Relaxed structures from a DFT study of these cases:
- interstitial B in Mo3Si (Pm-3n)
- B on Si's site in Mo3Si (Pm-3n)
- off-center B on Mo's site in Mo3Si (Pm-3n)

They can include metastable forms and reference structures, such as a clean host or a free molecule. Learned potentials proposed many of the starting structures, and made any amorphous part.

A periodic cell (BMo162Si54), relaxed in r2SCAN:
217
Lattice="14.6531 0 0 0 14.6531 0 0 0 14.6531" pbc="T T T"
Si 4.865 0.001 0.012
Si 9.788 0.001 0.012
Mo 1.223 7.334 0.004
Mo 3.667 7.335 0.005
Mo 6.106 7.329 0.002
Mo 8.547 7.329 0.002
Mo 10.986 7.335 0.005
Mo 13.43 7.334 0.004
Si 0 9.772 0.019
Si 4.883 9.775 0.009
Si 9.77 9.775 0.009
Mo 3.661 12.219 0.008
Mo 6.103 12.215 0.006
Mo 8.55 12.215 0.006
Mo 10.992 12.219 0.008
Mo 1.221 12.223 0.052
Mo 13.432 12.223 0.052
B 0 13.961 1.021
Mo 2.448 4.893 1.218
Mo 7.327 4.88 1.219
Mo 12.205 4.893 1.218
Mo 2.441 9.766 1.234
Mo 7.327 9.771 1.226
Mo 12.212 9.766 1.234
Mo 2.326 14.642 1.195
Mo 7.327 14.65 1.22
Mo 12.327 14.642 1.195
Mo 0 1.173 2.426
Mo 4.864 1.217 2.434
Mo 9.789 1.217 2.434
Si 2.429 2.429 2.424
Si 7.327 2.435 2.438
Si 12.224 2.429 2.424
Mo 0 3.632 2.426
Mo 4.883 3.659 2.437
Mo 9.77 3.659 2.437
Mo 0 6.074 2.445
Mo 4.889 6.1 2.442
Mo 9.764 6.1 2.442
Si 2.449 7.317 2.447
Si 7.327 7.323 2.443
Si 12.204 7.317 2.447
Mo 4.89 8.543 2.448
Mo 9.763 8.543 2.448
Mo 4.886 10.984 2.45
Mo 9.767 10.984 2.45
Si 7.327 12.212 2.444
Mo 4.866 13.431 2.443
Mo 9.787 13.431 2.443
Mo 0 8.49 2.457
Mo 0 10.878 2.517
Si 2.459 12.18 2.498
Si 12.194 12.18 2.498
Mo 0 13.24 2.822
Mo 2.443 4.871 3.656
Mo 7.327 4.877 3.661
Mo 12.21 4.871 3.656
Mo 2.448 9.741 3.685
Mo 12.205 9.741 3.685
Mo 7.327 9.764 3.668
Mo 2.44 14.64 3.672
Mo 12.213 14.64 3.672
Mo 7.327 14.651 3.658
Mo 1.224 2.435 4.873
Mo 3.666 2.436 4.876
Mo 6.106 2.438 4.877
Mo 8.547 2.438 4.877
Mo 10.987 2.436 4.876
Mo 13.429 2.435 4.873
Si 0 4.867 4.872
Si 4.886 4.877 4.881
Si 9.767 4.877 4.881
Mo 1.223 7.307 4.891
Mo 3.666 7.313 4.888
Mo 6.107 7.32 4.886
Mo 8.546 7.32 4.886
Mo 10.987 7.313 4.888
Mo 13.43 7.307 4.891
Si 0 9.738 4.93
Si 4.889 9.759 4.893
Si 9.764 9.759 4.893
Mo 3.669 12.196 4.908
Mo 6.109 12.205 4.885
Mo 8.544 12.205 4.885
Mo 10.984 12.196 4.908
Si 4.887 14.647 4.881
Si 9.766 14.647 4.881
Si 0 0.032 4.956
Mo 1.244 12.155 4.992
Mo 13.409 12.155 4.992
Mo 2.446 4.878 6.099
Mo 7.327 4.879 6.102
Mo 12.207 4.878 6.099
Mo 2.452 9.742 6.125
Mo 12.201 9.742 6.125
Mo 7.327 9.763 6.112
Mo 2.456 14.641 6.106
Mo 12.197 14.641 6.106
Mo 7.327 14.651 6.103
Mo 0 1.222 7.327
Mo 4.889 1.219 7.321
Mo 9.764 1.219 7.321
Si 2.448 2.441 7.307
Si 7.327 2.441 7.32
Si 12.206 2.441 7.307
Mo 0 3.667 7.306
Mo 4.888 3.66 7.321
Mo 9.765 3.66 7.321
Mo 0 6.099 7.321
Mo 4.888 6.103 7.326
Mo 9.765 6.103 7.326
Si 2.445 7.318 7.332
Si 7.327 7.323 7.329
Si 12.208 7.318 7.332
Mo 0 8.533 7.346
Mo 4.889 8.543 7.334
Mo 9.764 8.543 7.334
Mo 4.89 10.986 7.334
Mo 9.763 10.986 7.334
Si 7.327 12.208 7.329
Mo 0 13.413 7.344
Mo 4.892 13.429 7.33
Mo 9.761 13.429 7.33
Mo 0 10.962 7.376
Si 2.454 12.2 7.365
Si 12.199 12.2 7.365
Mo 2.454 0.002 8.539
Mo 7.327 0 8.546
Mo 12.199 0.002 8.539
Mo 2.448 4.89 8.539
Mo 7.327 4.886 8.546
Mo 12.205 4.89 8.539
Mo 2.447 9.761 8.565
Mo 7.327 9.767 8.554
Mo 12.206 9.761 8.565
Mo 1.228 2.465 9.725
Mo 13.425 2.465 9.725
Si 0 4.899 9.747
Si 0 14.643 9.716
Si 4.893 0.003 9.767
Si 9.76 0.003 9.767
Mo 6.107 2.446 9.763
Mo 8.546 2.446 9.763
Mo 3.666 2.451 9.755
Mo 10.987 2.451 9.755
Si 4.889 4.889 9.765
Si 9.764 4.889 9.765
Mo 1.222 7.332 9.772
Mo 3.666 7.33 9.772
Mo 6.107 7.329 9.773
Mo 8.547 7.329 9.773
Mo 10.987 7.33 9.772
Mo 13.431 7.332 9.772
Si 0 9.769 9.796
Si 4.887 9.771 9.778
Si 9.766 9.771 9.778
Mo 1.225 12.205 9.777
Mo 3.667 12.212 9.779
Mo 6.108 12.212 9.774
Mo 8.546 12.212 9.774
Mo 10.986 12.212 9.779
Mo 13.428 12.205 9.777
Mo 2.453 0.014 10.961
Mo 7.327 0.002 10.99
Mo 12.2 0.014 10.961
Mo 2.448 4.901 10.981
Mo 7.327 4.888 10.989
Mo 12.205 4.901 10.981
Mo 2.444 9.776 11.004
Mo 7.327 9.774 10.997
Mo 12.209 9.776 11.004
Mo 0 1.304 12.017
Mo 0 13.443 12.143
Mo 4.893 1.229 12.204
Mo 9.76 1.229 12.204
Si 7.327 2.446 12.207
Si 2.452 2.469 12.18
Si 12.201 2.469 12.18
Mo 0 3.718 12.169
Mo 4.887 3.67 12.206
Mo 9.766 3.67 12.206
Mo 0 6.139 12.204
Mo 4.888 6.113 12.211
Mo 9.765 6.113 12.211
Si 2.446 7.343 12.214
Si 7.327 7.331 12.215
Si 12.207 7.343 12.214
Mo 0 8.565 12.222
Mo 4.886 8.555 12.218
Mo 9.767 8.555 12.218
Mo 0 11.009 12.232
Mo 4.883 10.998 12.22
Mo 9.771 10.998 12.22
Si 2.436 12.226 12.224
Si 7.327 12.216 12.219
Si 12.217 12.226 12.224
Mo 4.887 13.436 12.214
Mo 9.766 13.436 12.214
Mo 2.478 0.026 13.393
Mo 7.327 0.003 13.435
Mo 12.175 0.026 13.393
Mo 2.451 4.908 13.422
Mo 7.327 4.887 13.431
Mo 12.202 4.908 13.422
Mo 2.443 9.783 13.444
Mo 7.327 9.774 13.44
Mo 12.21 9.783 13.444
Si 0 0.371 14.194
Mo 3.673 2.446 14.644
Mo 10.98 2.446 14.644
Mo 1.243 2.54 14.608
Mo 13.41 2.54 14.608
Si 0 4.927 14.642
Mo 6.109 2.44 14.65
Mo 8.544 2.44 14.65
Si 4.885 4.888 14.65
Si 9.768 4.888 14.65

A periodic cell (BMo162Si54), relaxed in r2SCAN:
217
Lattice="14.6531 0 0 0 14.6531 0 0 0 14.6531" pbc="T T T"
Mo 8.575 2.443 0.004
Mo 11.021 2.425 0.014
Mo 13.494 2.431 0.035
Si 9.787 4.877 0.002
Mo 8.557 7.326 -0.001
Mo 10.997 7.32 -0.001
Si 0 9.768 0.001
Si 4.885 9.787 -0.001
Si 9.769 9.765 0.003
Mo 1.212 12.225 0.007
Mo 3.654 12.235 0.003
Mo 6.101 12.22 0
Mo 8.544 12.209 0.005
Mo 10.986 12.204 0.011
Mo 13.428 12.21 0.015
Si 9.768 14.648 0.011
Mo 7.316 0.003 1.22
Mo 2.366 0.076 1.221
B 0.745 1.697 1.221
Mo 2.475 4.916 1.184
Mo 7.338 4.887 1.217
Mo 12.224 4.872 1.221
Mo 2.439 9.779 1.222
Mo 7.325 9.77 1.221
Mo 12.209 9.757 1.225
Mo 12.179 14.62 1.259
Mo 4.87 1.231 2.436
Si 7.327 2.442 2.442
Si 2.441 2.46 2.445
Mo 0.011 3.601 2.407
Mo 4.886 3.667 2.427
Mo 9.771 3.656 2.448
Mo 0.017 6.075 2.429
Mo 4.891 6.109 2.431
Mo 9.775 6.099 2.443
Si 2.447 7.328 2.431
Si 7.33 7.326 2.439
Si 12.218 7.308 2.44
Mo -0.001 8.521 2.438
Mo 9.769 8.538 2.443
Mo 4.886 8.552 2.437
Mo 4.876 10.995 2.442
Mo 9.756 10.98 2.447
Si 2.432 12.222 2.446
Si 7.308 12.21 2.443
Mo 4.86 13.441 2.439
Mo 9.756 1.21 2.455
Si 12.177 2.436 2.471
Mo 14.647 10.95 2.451
Si 12.183 12.181 2.461
Mo 9.74 13.417 2.451
Mo 14.608 13.356 2.502
Mo 14.439 1.076 2.791
Mo 2.444 4.872 3.639
Mo 7.326 4.883 3.659
Mo 12.218 4.87 3.669
Mo 12.204 9.748 3.668
Mo 2.44 9.764 3.661
Mo 7.32 9.767 3.663
Mo 2.415 14.638 3.689
Mo 12.123 14.602 3.715
Mo 7.308 14.651 3.662
Si 4.874 0 4.88
Mo 1.202 2.429 4.92
Mo 3.649 2.435 4.88
Mo 6.093 2.442 4.877
Mo 8.529 2.441 4.89
Mo 10.965 2.436 4.908
Si -0.001 4.859 4.861
Si 4.881 4.882 4.872
Si 9.765 4.88 4.886
Mo 1.22 7.311 4.873
Mo 3.662 7.322 4.873
Mo 6.104 7.326 4.878
Mo 8.546 7.322 4.882
Mo 10.989 7.316 4.883
Mo 13.432 7.311 4.879
Si 14.649 9.746 4.887
Si 4.879 9.768 4.881
Si 9.761 9.756 4.888
Mo 1.212 12.182 4.902
Mo 3.653 12.209 4.886
Mo 6.093 12.21 4.884
Mo 8.532 12.202 4.891
Mo 10.97 12.184 4.905
Mo 13.412 12.175 4.909
Si 9.729 14.642 4.906
Mo 13.392 2.447 4.962
Si 14.638 14.575 5.032
Mo 2.439 4.882 6.086
Mo 7.324 4.884 6.1
Mo 12.204 4.886 6.109
Mo 2.441 9.76 6.103
Mo 7.321 9.766 6.106
Mo 12.205 9.752 6.111
Mo 2.446 14.645 6.118
Mo 12.18 14.632 6.139
Mo 7.314 14.651 6.109
Mo 4.885 1.221 7.318
Mo 9.756 1.216 7.342
Si 2.438 2.442 7.32
Si 7.324 2.442 7.323
Mo 4.887 3.665 7.311
Mo 9.762 3.662 7.331
Mo 14.648 3.669 7.334
Mo -0.001 6.103 7.314
Mo 4.886 6.107 7.314
Mo 9.766 6.104 7.326
Si 2.444 7.328 7.314
Si 7.326 7.326 7.321
Si 12.209 7.324 7.327
Mo -0.001 8.541 7.322
Mo 4.885 8.549 7.32
Mo 9.765 8.544 7.327
Mo 4.882 10.991 7.324
Mo 9.761 10.983 7.336
Mo 14.648 10.974 7.341
Si 2.438 12.203 7.332
Si 7.32 12.209 7.33
Si 12.202 12.197 7.346
Mo 4.881 13.432 7.327
Mo 9.758 13.425 7.341
Mo 14.64 1.221 7.353
Si 12.193 2.438 7.353
Mo 14.645 13.413 7.368
Mo 2.449 4.893 8.522
Mo 7.33 4.888 8.542
Mo 12.207 4.888 8.548
Mo 2.443 9.771 8.544
Mo 7.326 9.769 8.548
Mo 2.445 14.65 8.548
Mo 7.325 -0.001 8.551
Mo 12.207 9.766 8.553
Mo 12.202 14.646 8.573
Mo 3.682 2.45 9.727
Mo 1.221 2.456 9.743
Si 0.004 4.902 9.742
Si 4.898 4.893 9.749
Si 0 0.004 9.775
Si 4.893 0.004 9.764
Mo 6.121 2.447 9.755
Mo 8.555 2.444 9.773
Mo 10.992 2.443 9.781
Mo 13.426 2.448 9.761
Si 9.771 4.886 9.769
Mo 1.226 7.339 9.753
Mo 3.67 7.337 9.754
Mo 6.112 7.335 9.759
Mo 8.551 7.33 9.768
Mo 10.991 7.329 9.769
Mo 13.433 7.333 9.764
Si 0 9.771 9.772
Si 4.886 9.775 9.765
Si 9.769 9.769 9.774
Mo 1.221 12.21 9.777
Mo 3.663 12.214 9.769
Mo 6.105 12.213 9.771
Mo 8.546 12.21 9.775
Mo 10.988 12.209 9.781
Mo 13.43 12.208 9.784
Si 9.768 14.651 9.781
Mo 7.336 0.001 10.992
Mo 12.213 0.003 11.009
Mo 2.463 4.916 10.956
Mo 7.343 4.891 10.984
Mo 12.209 4.891 10.986
Mo 2.444 9.782 10.987
Mo 7.329 9.774 10.99
Mo 12.211 9.771 10.995
Mo 2.45 14.65 10.977
Si 2.52 2.457 12.063
Mo 14.649 3.704 12.134
Mo 0.013 1.24 12.175
Mo 4.914 1.23 12.193
Mo 9.784 1.223 12.222
Si 7.349 2.447 12.209
Si 12.236 2.443 12.234
Mo 4.92 3.683 12.186
Mo 9.785 3.664 12.216
Mo 0.006 6.131 12.188
Mo 4.911 6.125 12.19
Mo 9.779 6.107 12.212
Si 7.339 7.335 12.208
Si 12.215 7.33 12.209
Si 2.453 7.366 12.189
Mo 9.773 8.549 12.213
Mo 0.001 8.566 12.205
Mo 4.894 8.563 12.205
Mo 0 11.002 12.219
Mo 4.885 11.002 12.211
Mo 9.769 10.992 12.218
Si 2.442 12.221 12.215
Si 7.328 12.216 12.214
Si 12.213 12.215 12.223
Mo 0.007 13.447 12.215
Mo 4.887 13.442 12.209
Mo 9.774 13.433 12.222
Mo 2.457 0.027 13.407
Mo 7.332 0.002 13.435
Mo 7.347 4.891 13.427
Mo 12.225 4.877 13.426
Mo 2.493 4.972 13.381
Mo 2.445 9.787 13.433
Mo 7.328 9.775 13.432
Mo 12.213 9.769 13.437
Mo 12.223 14.651 13.456
Mo 1.366 2.656 14.304
Si 4.873 0.011 14.649
Mo 6.145 2.448 14.644
Mo 3.739 2.487 14.594
Si 0.007 4.918 14.625
Si 4.914 4.912 14.635
Mo 1.232 7.34 14.64
Mo 6.116 7.339 14.648
Mo 13.439 7.324 14.647
Mo 3.678 7.356 14.645
Si 14.635 0.001 14.65

A periodic cell (BMo162Si53), relaxed in r2SCAN:
216
Lattice="14.6531 0 0 0 14.6531 0 0 0 14.6531" pbc="T T T"
B 0 0 0
Si 4.859 0 0
Si 9.794 0 0
Mo 1.212 2.398 0
Mo 3.657 2.441 0
Mo 6.103 2.438 0
Mo 8.55 2.438 0
Mo 10.996 2.441 0
Mo 13.441 2.398 0
Si 0 4.859 0
Si 4.883 4.883 0
Si 9.77 4.883 0
Mo 1.218 7.327 0
Mo 3.659 7.327 0
Mo 6.105 7.327 0
Mo 8.548 7.327 0
Mo 10.994 7.327 0
Mo 13.435 7.327 0
Si 0 9.794 0
Si 4.883 9.771 0
Si 9.77 9.771 0
Mo 3.657 12.212 0
Mo 6.103 12.215 0
Mo 8.55 12.215 0
Mo 10.996 12.212 0
Mo 1.212 12.255 0
Mo 13.441 12.255 0
Mo 2.398 0 1.212
Mo 7.327 0 1.218
Mo 12.255 0 1.212
Mo 2.439 4.88 1.22
Mo 7.327 4.883 1.221
Mo 12.214 4.88 1.22
Mo 2.439 9.773 1.22
Mo 7.327 9.77 1.221
Mo 12.214 9.773 1.22
Mo 0 1.212 2.398
Mo 4.88 1.22 2.439
Mo 9.773 1.22 2.439
Si 2.44 2.44 2.44
Si 7.327 2.441 2.44
Si 12.213 2.44 2.44
Mo 0 3.657 2.441
Mo 4.883 3.663 2.441
Mo 9.77 3.663 2.441
Mo 0 6.103 2.438
Mo 4.883 6.105 2.441
Mo 9.77 6.105 2.441
Si 2.44 7.327 2.441
Si 7.327 7.327 2.442
Si 12.213 7.327 2.441
Mo 4.883 8.548 2.441
Mo 9.77 8.548 2.441
Mo 0 8.55 2.438
Mo 0 10.996 2.441
Mo 4.883 10.99 2.441
Mo 9.77 10.99 2.441
Si 2.44 12.213 2.44
Si 7.327 12.212 2.44
Si 12.213 12.213 2.44
Mo 0 13.441 2.398
Mo 4.88 13.433 2.439
Mo 9.773 13.433 2.439
Mo 2.441 0 3.657
Mo 7.327 0 3.659
Mo 12.212 0 3.657
Mo 2.441 4.883 3.663
Mo 7.327 4.884 3.663
Mo 12.212 4.883 3.663
Mo 2.441 9.77 3.663
Mo 7.327 9.769 3.663
Mo 12.212 9.77 3.663
Si 0 0 4.859
Si 4.883 0 4.883
Si 9.771 0 4.883
Mo 1.22 2.439 4.88
Mo 3.663 2.441 4.883
Mo 6.105 2.441 4.883
Mo 8.548 2.441 4.883
Mo 10.99 2.441 4.883
Mo 13.433 2.439 4.88
Si 0 4.883 4.883
Si 4.884 4.884 4.884
Si 9.769 4.884 4.884
Mo 1.221 7.327 4.883
Mo 3.663 7.327 4.884
Mo 6.105 7.327 4.884
Mo 8.548 7.327 4.884
Mo 10.99 7.327 4.884
Mo 13.432 7.327 4.883
Si 0 9.77 4.883
Si 4.884 9.769 4.884
Si 9.769 9.769 4.884
Mo 1.22 12.214 4.88
Mo 3.663 12.212 4.883
Mo 6.105 12.212 4.883
Mo 8.548 12.212 4.883
Mo 10.99 12.212 4.883
Mo 13.433 12.214 4.88
Mo 2.438 0 6.103
Mo 7.327 0 6.105
Mo 12.215 0 6.103
Mo 2.441 4.883 6.105
Mo 7.327 4.884 6.105
Mo 12.212 4.883 6.105
Mo 2.441 9.77 6.105
Mo 7.327 9.769 6.105
Mo 12.212 9.77 6.105
Mo 0 1.218 7.327
Mo 4.883 1.221 7.327
Mo 9.77 1.221 7.327
Si 2.441 2.44 7.327
Si 7.327 2.442 7.327
Si 12.212 2.44 7.327
Mo 0 3.659 7.327
Mo 4.884 3.663 7.327
Mo 9.769 3.663 7.327
Mo 0 6.105 7.327
Mo 4.884 6.105 7.327
Mo 9.769 6.105 7.327
Si 2.442 7.327 7.327
Si 7.327 7.327 7.327
Si 12.212 7.327 7.327
Mo 0 8.548 7.327
Mo 4.884 8.548 7.327
Mo 9.769 8.548 7.327
Mo 0 10.994 7.327
Mo 4.884 10.99 7.327
Mo 9.769 10.99 7.327
Si 2.441 12.213 7.327
Si 7.327 12.212 7.327
Si 12.212 12.213 7.327
Mo 0 13.435 7.327
Mo 4.883 13.432 7.327
Mo 9.77 13.432 7.327
Mo 7.327 0 8.548
Mo 2.441 4.883 8.548
Mo 7.327 4.884 8.548
Mo 12.212 4.883 8.548
Mo 2.441 9.77 8.548
Mo 7.327 9.769 8.548
Mo 12.212 9.77 8.548
Mo 2.438 0 8.55
Mo 12.215 0 8.55
Si 0 0 9.794
Si 4.883 0 9.77
Si 9.771 0 9.77
Mo 1.22 2.439 9.773
Mo 3.663 2.441 9.77
Mo 6.105 2.441 9.77
Mo 8.548 2.441 9.77
Mo 10.99 2.441 9.77
Mo 13.433 2.439 9.773
Si 0 4.883 9.771
Si 4.884 4.884 9.769
Si 9.769 4.884 9.769
Mo 1.221 7.327 9.77
Mo 3.663 7.327 9.769
Mo 6.105 7.327 9.769
Mo 8.548 7.327 9.769
Mo 10.99 7.327 9.769
Mo 13.432 7.327 9.77
Si 0 9.77 9.771
Si 4.884 9.769 9.769
Si 9.769 9.769 9.769
Mo 1.22 12.214 9.773
Mo 3.663 12.212 9.77
Mo 6.105 12.212 9.77
Mo 8.548 12.212 9.77
Mo 10.99 12.212 9.77
Mo 13.433 12.214 9.773
Mo 2.441 0 10.996
Mo 7.327 0 10.994
Mo 12.212 0 10.996
Mo 2.441 4.883 10.99
Mo 7.327 4.884 10.99
Mo 12.212 4.883 10.99
Mo 2.441 9.77 10.99
Mo 7.327 9.769 10.99
Mo 12.212 9.77 10.99
Mo 4.88 1.22 12.214
Mo 9.773 1.22 12.214
Si 2.44 2.44 12.213
Si 7.327 2.441 12.213
Si 12.213 2.44 12.213
Mo 0 3.657 12.212
Mo 4.883 3.663 12.212
Mo 9.77 3.663 12.212
Mo 0 6.103 12.215
Mo 4.883 6.105 12.212
Mo 9.77 6.105 12.212
Si 2.44 7.327 12.212
Si 7.327 7.327 12.212
Si 12.213 7.327 12.212
Mo 4.883 8.548 12.212
Mo 9.77 8.548 12.212
Mo 0 8.55 12.215
Mo 0 10.996 12.212
Mo 4.883 10.99 12.212
Mo 9.77 10.99 12.212
Si 2.44 12.213 12.213
Si 7.327 12.212 12.213
Si 12.213 12.213 12.213
Mo 4.88 13.433 12.214
Mo 9.773 13.433 12.214
Mo 0 1.212 12.255
Mo 0 13.441 12.255
Mo 2.398 0 13.441
Mo 7.327 0 13.435
Mo 12.255 0 13.441
Mo 2.439 4.88 13.433
Mo 7.327 4.883 13.432
Mo 12.214 4.88 13.433
Mo 2.439 9.773 13.433
Mo 7.327 9.77 13.432
Mo 12.214 9.773 13.433

A periodic cell (BMo161Si54), relaxed in r2SCAN:
216
Lattice="14.6531 0 0 0 14.6531 0 0 0 14.6531" pbc="T T T"
Si 4.844 0.007 0.033
Mo 1.218 2.435 0.018
Mo 3.665 2.442 0.019
Si 0 4.879 -0.001
Mo 1.221 7.326 -0.001
Mo 3.662 7.329 0
Mo 6.104 7.331 0
Mo 8.547 7.33 -0.001
Mo 13.432 7.325 0
Si 4.88 9.777 0.004
Si 9.765 9.772 0
Si 14.651 9.77 0.001
Mo 1.213 12.215 0.019
Mo 3.657 12.221 0.028
Mo 6.098 12.221 0.011
Mo 8.54 12.214 0.004
Mo 10.985 12.211 0
Mo 13.426 12.212 0
Si 0.024 14.65 0.012
Mo 7.323 0.004 1.222
Mo 2.444 4.886 1.22
Mo 7.331 4.892 1.219
Mo 12.211 4.885 1.218
Mo 2.439 9.776 1.226
Mo 7.322 9.773 1.223
Mo 12.207 9.765 1.22
Mo 12.196 14.651 1.215
Mo 2.434 14.642 1.494
Mo 9.763 1.22 2.44
Mo 14.614 1.212 2.43
Si 12.204 2.443 2.44
Si 7.343 2.456 2.44
Mo -0.001 3.662 2.44
Mo 4.902 3.687 2.442
Mo 9.773 3.667 2.439
Mo 0.002 6.1 2.441
Mo 4.885 6.117 2.439
Mo 9.773 6.109 2.441
Si 2.44 7.33 2.441
Si 7.327 7.331 2.442
Si 12.212 7.324 2.442
Mo 4.885 8.55 2.443
Mo 9.767 8.549 2.441
Mo 14.648 8.542 2.442
Mo 9.763 10.991 2.442
Mo 14.644 10.978 2.446
Si 7.311 12.218 2.447
Si 12.203 12.207 2.443
Mo 9.76 13.432 2.443
Mo 14.626 13.427 2.433
Mo 4.918 1.249 2.459
Si 2.437 2.429 2.45
Mo 4.878 10.989 2.454
Si 2.417 12.224 2.484
Mo 4.858 13.432 2.466
Mo 7.326 0.003 3.665
B 3.058 0.616 3.663
Mo 2.445 4.884 3.662
Mo 7.336 4.894 3.663
Mo 12.213 4.883 3.662
Mo 2.438 9.758 3.672
Mo 7.326 9.771 3.664
Mo 12.205 9.763 3.663
Mo 12.2 14.649 3.655
Si 0.013 14.627 4.843
Mo 1.221 2.416 4.86
Mo 8.559 2.443 4.888
Mo 10.992 2.442 4.884
Mo 13.431 2.436 4.873
Mo 3.691 2.476 4.868
Mo 6.129 2.46 4.885
Si 0.007 4.868 4.879
Si 4.898 4.901 4.887
Si 9.773 4.885 4.884
Mo 1.221 7.318 4.883
Mo 3.662 7.321 4.886
Mo 6.109 7.331 4.887
Mo 8.551 7.33 4.885
Mo 10.991 7.325 4.885
Mo 13.433 7.321 4.884
Si 4.885 9.762 4.887
Si 9.766 9.77 4.884
Si 14.649 9.761 4.884
Mo 1.216 12.184 4.893
Mo 3.654 12.172 4.897
Mo 6.104 12.21 4.887
Mo 8.543 12.213 4.886
Mo 10.984 12.206 4.885
Mo 13.42 12.202 4.88
Si 4.872 14.647 4.876
Si 9.772 14.651 4.886
Mo 2.431 14.645 5.832
Mo 7.329 0.002 6.107
Mo 2.446 4.881 6.105
Mo 7.334 4.889 6.107
Mo 12.215 4.88 6.103
Mo 2.44 9.754 6.111
Mo 7.327 9.769 6.108
Mo 12.208 9.765 6.106
Mo 12.218 14.65 6.101
Mo 0.01 1.215 7.298
Mo 4.884 1.223 7.308
Mo 9.771 1.22 7.327
Si 2.449 2.402 7.293
Si 7.329 2.443 7.329
Si 12.219 2.438 7.322
Mo 0.01 3.656 7.315
Mo 4.89 3.667 7.329
Mo 9.773 3.662 7.327
Mo 0.003 6.098 7.323
Mo 4.887 6.106 7.33
Mo 9.773 6.105 7.328
Si 2.442 7.321 7.33
Si 7.328 7.328 7.329
Si 12.214 7.323 7.326
Mo 0 8.542 7.326
Mo 4.882 8.548 7.329
Mo 9.77 8.548 7.328
Mo 0.001 10.984 7.327
Mo 4.879 10.987 7.328
Mo 9.767 10.99 7.326
Si 2.439 12.235 7.314
Si 7.321 12.211 7.327
Si 12.212 12.209 7.325
Mo 0.004 13.424 7.308
Mo 4.877 13.429 7.309
Mo 9.768 13.432 7.327
Mo 7.321 0 8.547
Mo 2.444 4.874 8.545
Mo 7.331 4.885 8.549
Mo 12.216 4.881 8.546
Mo 7.325 9.77 8.55
Mo 12.211 9.767 8.548
Mo 2.446 14.65 8.45
Mo 12.217 14.651 8.543
Mo 2.442 9.771 8.551
Si 0.026 0 9.754
Si 4.858 0.001 9.761
Si 9.769 0 9.768
Mo 1.226 2.438 9.756
Mo 3.663 2.44 9.761
Mo 6.104 2.438 9.768
Mo 8.547 2.441 9.768
Mo 10.993 2.44 9.766
Mo 13.438 2.435 9.763
Si 0.002 4.88 9.766
Si 4.886 4.883 9.77
Si 9.772 4.883 9.768
Mo 1.222 7.324 9.771
Mo 3.663 7.326 9.771
Mo 6.105 7.327 9.77
Mo 8.548 7.328 9.77
Mo 10.991 7.326 9.769
Mo 13.433 7.324 9.768
Si -0.001 9.768 9.77
Si 4.884 9.771 9.772
Si 9.768 9.77 9.77
Mo 1.222 12.213 9.765
Mo 3.661 12.213 9.765
Mo 6.101 12.216 9.77
Mo 8.545 12.212 9.768
Mo 10.99 12.211 9.768
Mo 13.434 12.215 9.768
Mo 2.441 -0.001 10.99
Mo 7.319 0.001 10.991
Mo 12.218 -0.001 10.987
Mo 2.443 4.877 10.988
Mo 7.327 4.885 10.99
Mo 12.213 4.882 10.988
Mo 2.441 9.776 10.993
Mo 7.324 9.771 10.992
Mo 12.211 9.769 10.99
Mo 0.002 1.219 12.214
Mo 4.882 1.221 12.219
Mo 9.768 1.221 12.208
Si 2.443 2.416 12.219
Si 7.325 2.444 12.209
Si 12.213 2.441 12.207
Mo 0.006 3.659 12.209
Mo 4.88 3.661 12.212
Mo 9.769 3.663 12.21
Mo 0.002 6.102 12.211
Mo 4.883 6.105 12.212
Mo 9.77 6.106 12.209
Si 2.442 7.327 12.212
Si 7.325 7.33 12.211
Si 12.213 7.326 12.21
Mo 0 8.548 12.212
Mo 9.768 8.549 12.211
Mo 4.882 8.551 12.213
Mo 0.004 10.992 12.212
Mo 4.877 10.996 12.216
Mo 9.766 10.991 12.212
Si 2.442 12.237 12.226
Si 7.322 12.213 12.214
Si 12.21 12.21 12.21
Mo 0.002 13.433 12.215
Mo 4.88 13.436 12.223
Mo 9.766 13.433 12.209
Mo 7.316 0.002 13.434
Mo 12.213 -0.001 13.428
Mo 2.443 4.879 13.433
Mo 7.327 4.889 13.431
Mo 12.212 4.883 13.43
Mo 2.44 9.775 13.437
Mo 7.323 9.774 13.434
Mo 12.209 9.769 13.432
Mo 2.439 0.004 13.529
Si 9.763 0 14.649
Mo 8.548 2.444 14.649
Mo 6.109 2.448 14.651
Mo 10.99 2.44 14.65
Mo 13.429 2.437 14.651
Si 4.885 4.886 14.65
Si 9.77 4.886 14.651
Mo 10.99 7.327 14.651
